Relaxed surfaces of TeZnLi4O6 (Fddd)

Miller indices refer to the conventional cell with roughly a = 5.9 Å, b = 8.3 Å, c = 17.9 Å. A slab's termination, or an adsorbate's site, needn't be the most stable one. Unless it was free, the lattice is the bulk crystal's, which may come from another functional.

A (001) slab (16 Li, 24 O, 4 Te and 4 Zn atoms), relaxed in r2SCAN:
48
Lattice="5.0867 0 0 -1.6341 4.8171 0 0 0 30.6419" pbc="T T F"
O 1.317 0.061 7.303
Li -0.409 1.204 7.314
O 2.952 2.348 7.303
Li 1.318 3.613 7.324
O 3.709 0.083 8.601
Te 2.135 1.204 8.61
O 0.561 2.325 8.601
Zn -1.226 3.613 8.609
O 1.347 0.071 9.989
O 2.923 2.338 9.989
Li -0.409 1.204 10.134
Li 1.318 3.613 10.163
Li 2.135 1.204 11.587
Li -1.226 3.613 11.583
O 3.881 0.057 11.735
O 0.389 2.351 11.735
O 1.149 0.088 13.091
Te -0.409 1.204 13.09
O 3.12 2.32 13.091
Zn 1.318 3.613 13.093
O 3.851 0.079 14.442
O 0.419 2.33 14.442
Li 2.135 1.204 14.583
Li -1.226 3.613 14.574
Li -0.409 1.204 16.068
Li 1.318 3.613 16.059
O 3.034 2.487 16.2
O -0.398 4.738 16.2
Zn 2.135 1.204 17.549
O 0.332 2.497 17.551
Te -1.226 3.613 17.552
O 2.303 4.729 17.551
O 3.064 2.466 18.907
O -0.428 4.76 18.907
Li -0.409 1.204 19.059
Li 1.318 3.613 19.055
Li 2.135 1.204 20.479
Li -1.226 3.613 20.508
O 0.53 2.48 20.653
O 2.106 4.746 20.653
Zn -0.409 1.204 22.033
O 2.892 2.492 22.041
Te 1.318 3.613 22.032
O -0.256 4.734 22.041
Li 2.135 1.204 23.318
O 0.5 2.469 23.339
Li -1.226 3.613 23.328
O 2.135 4.756 23.339

A (011) slab (24 Li, 36 O, 6 Te and 6 Zn atoms), relaxed in r2SCAN:
72
Lattice="5.9266 0 0 0 9.8359 0 0 0 25.2421" pbc="T T F"
O 0.718 2.325 7.189
O 2.245 7.243 7.189
Li 2.046 3.617 7.703
Li 5.376 3.718 7.717
Li 0.917 8.535 7.703
Li 3.514 8.636 7.717
O 5.271 0.027 8.263
O 2.154 0.121 8.3
O 3.619 4.945 8.263
O 0.809 5.039 8.3
Te 0.701 1.339 8.765
Te 2.262 6.257 8.765
Zn 3.681 1.208 9.047
Zn 5.209 6.126 9.047
O 5.167 2.518 9.391
O 3.723 7.436 9.391
O 2.124 2.539 9.458
O 0.84 7.457 9.458
Li 3.66 3.939 10.07
Li 5.23 8.856 10.07
Li 0.844 4.028 10.152
Li 2.12 8.946 10.152
O 0.696 0.531 10.55
O 2.267 5.449 10.55
O 3.659 0.357 10.89
O 5.231 5.275 10.89
Li 2.116 1.772 11.349
Li 0.847 6.69 11.349
Li 5.193 1.776 11.352
Li 3.697 6.694 11.352
O 3.816 3.259 12.045
O 5.074 8.177 12.045
O 0.689 3.247 12.068
O 2.275 8.165 12.068
Zn 2.26 4.475 12.621
Te 5.21 4.475 12.621
Zn 0.703 9.393 12.621
Te 3.68 9.393 12.621
O 2.275 0.784 13.174
O 5.074 0.772 13.197
O 0.689 5.702 13.174
O 3.816 5.69 13.197
Li 0.847 2.259 13.893
Li 3.697 2.255 13.89
Li 2.116 7.177 13.893
Li 5.193 7.173 13.89
O 5.231 3.674 14.352
O 3.659 8.592 14.352
O 2.267 3.5 14.692
O 0.696 8.418 14.692
Li 2.12 0.003 15.09
Li 0.844 4.921 15.09
Li 5.23 0.093 15.172
Li 3.66 5.011 15.172
O 0.84 1.492 15.784
O 2.124 6.41 15.784
O 3.723 1.513 15.851
O 5.167 6.431 15.851
Zn 5.209 2.823 16.195
Zn 3.681 7.741 16.195
Te 2.262 2.692 16.477
Te 0.701 7.61 16.477
O 0.809 3.911 16.942
O 2.154 8.828 16.942
O 3.619 4.005 16.979
O 5.271 8.923 16.979
Li 3.514 0.313 17.525
Li 0.917 0.414 17.539
Li 5.376 5.231 17.525
Li 2.046 5.332 17.539
O 2.245 1.706 18.054
O 0.718 6.624 18.054
